Relaxed crystal structures

BaLaMgRuO6 (Cm), relaxed in r2SCAN:
{"group": "Cm", "cell": {"a": 9.735, "b": 5.642, "c": 5.666, "beta": 125.37}, "sites": [["Ba", "2a", 0.25, 0, 0.75], ["La", "2a", 0.7495, 0, 0.259], ["Mg", "2a", -0.0009, 0, -0.0003], ["Ru", "2a", 0.4994, 0, 0.4981], ["O", "2a", 0.2575, 0, 0.2182], ["O", "2a", 0.7422, 0, 0.8169], ["O", "4b", 0.9693, 0.2446, 0.6981], ["O", "4b", 0.0317, 0.2675, 0.277]]}

SrLaZnRuO6 (P21), relaxed in r2SCAN:
{"group": "P2_1", "cell": {"a": 5.594, "b": 5.601, "c": 7.908, "beta": 89.92}, "sites": [["Sr", "2a", 0.7577, 0.22, -0.0002], ["La", "2a", 0.746, 0.2827, 0.5005], ["Zn", "2a", 0.2518, 0.2514, 0.2444], ["Ru", "2a", 0.2472, 0.2494, 0.7514], ["O", "2a", 0.9733, 0.4569, 0.7759], ["O", "2a", 0.523, 0.0376, 0.705], ["O", "2a", 0.5389, 0.023, 0.2954], ["O", "2a", 0.9548, 0.4702, 0.2232], ["O", "2a", 0.3143, 0.2599, 0.9896], ["O", "2a", 0.1782, 0.236, 0.5054]]}
